Relaxed structures: InAs/In0.1875Al0.8125As0.8125Sb0.1875 on InP(001)

Each layer is strained to the substrate's lattice, and an alloy is one quasirandom cell.

A superlattice of the two layers (Al19As43In29Sb5), relaxed in r2SCAN:
96
Lattice="8.3226 0 0 0 8.3226 0 0 0 36.2521" pbc="T T T"
In 4.17 8.31 0.743
In 0.035 4.241 0.829
In 4.134 4.171 0.786
In 8.319 8.228 0.78
As 6.234 4.181 2.344
As 2.094 8.301 2.336
As 6.234 8.3 2.344
As 2.097 4.182 2.403
In 2.078 2.062 3.918
In 6.249 2.081 3.901
In 6.222 6.239 3.945
In 2.104 6.261 3.963
As 4.168 2.076 5.488
As 8.32 2.077 5.491
As 4.168 6.245 5.544
As 8.32 6.245 5.5
In 4.165 0.015 7.093
In 8.322 0.002 7.073
In 4.162 4.146 7.088
In 0.001 4.16 7.069
As 2.074 0.005 8.655
As 6.251 0.005 8.654
As 2.074 4.158 8.656
As 6.251 4.158 8.655
In 2.07 2.081 10.234
In 6.252 2.078 10.23
In 2.072 6.244 10.229
In 6.252 6.246 10.225
As 4.164 2.076 11.787
As 8.319 2.075 11.821
As 4.165 6.252 11.785
As 8.319 6.25 11.822
In 4.178 4.164 13.343
In 0 0.005 13.414
In 4.158 0.002 13.369
In 8.304 4.16 13.389
As 2.101 4.158 14.905
As 2.101 0.008 14.972
As 6.218 0.009 14.969
As 6.218 4.16 14.965
In 2.124 2.118 16.518
In 2.106 6.211 16.496
In 6.206 6.246 16.536
In 6.191 2.084 16.556
As 0.013 2.108 18.034
As 0.012 6.225 18.034
As 4.138 2.115 18.21
As 4.136 6.218 18.155
Al 4.065 8.301 19.471
In 0.1 0.007 19.56
Al 4.158 4.196 19.588
In 8.311 4.164 19.635
As 2.199 4.19 21.07
As 6.114 4.199 21.112
As 2.23 8.305 21.086
Sb 6.12 8.311 21.072
Al 2.233 2.102 22.388
Al 6.078 2.18 22.508
Al 2.14 6.231 22.477
Al 6.198 6.172 22.595
Sb 0.029 2.023 23.819
As 0.042 6.288 23.829
As 4.113 2.119 23.978
As 4.127 6.208 23.97
Al 0.114 8.217 25.347
Al 4.065 8.317 25.287
Al 4.135 4.17 25.393
In 0.015 4.233 25.463
As 2.115 8.303 26.802
Sb 6.224 8.307 26.791
As 2.206 4.17 26.888
As 6.11 4.172 26.881
Al 2.124 2.081 28.191
Al 2.134 6.234 28.208
Al 6.189 2.159 28.291
Al 6.177 6.161 28.31
As 0.028 2.119 29.489
As 0.027 6.201 29.495
As 4.119 2.094 29.695
As 4.117 6.224 29.692
In 0.091 0.002 31.018
Al 4.072 8.305 31.025
In 0.035 4.157 31.132
Al 4.127 4.177 31.104
As 2.201 4.174 32.622
As 6.127 4.187 32.563
As 2.193 8.3 32.592
Sb 6.154 8.309 32.592
Al 2.215 2.073 33.924
Al 6.106 2.199 33.997
Al 2.122 6.238 34.003
Al 6.223 6.136 34.073
Sb 0.017 2.096 35.367
As 4.14 2.099 35.435
As 0.026 6.21 35.352
As 4.153 6.22 35.415
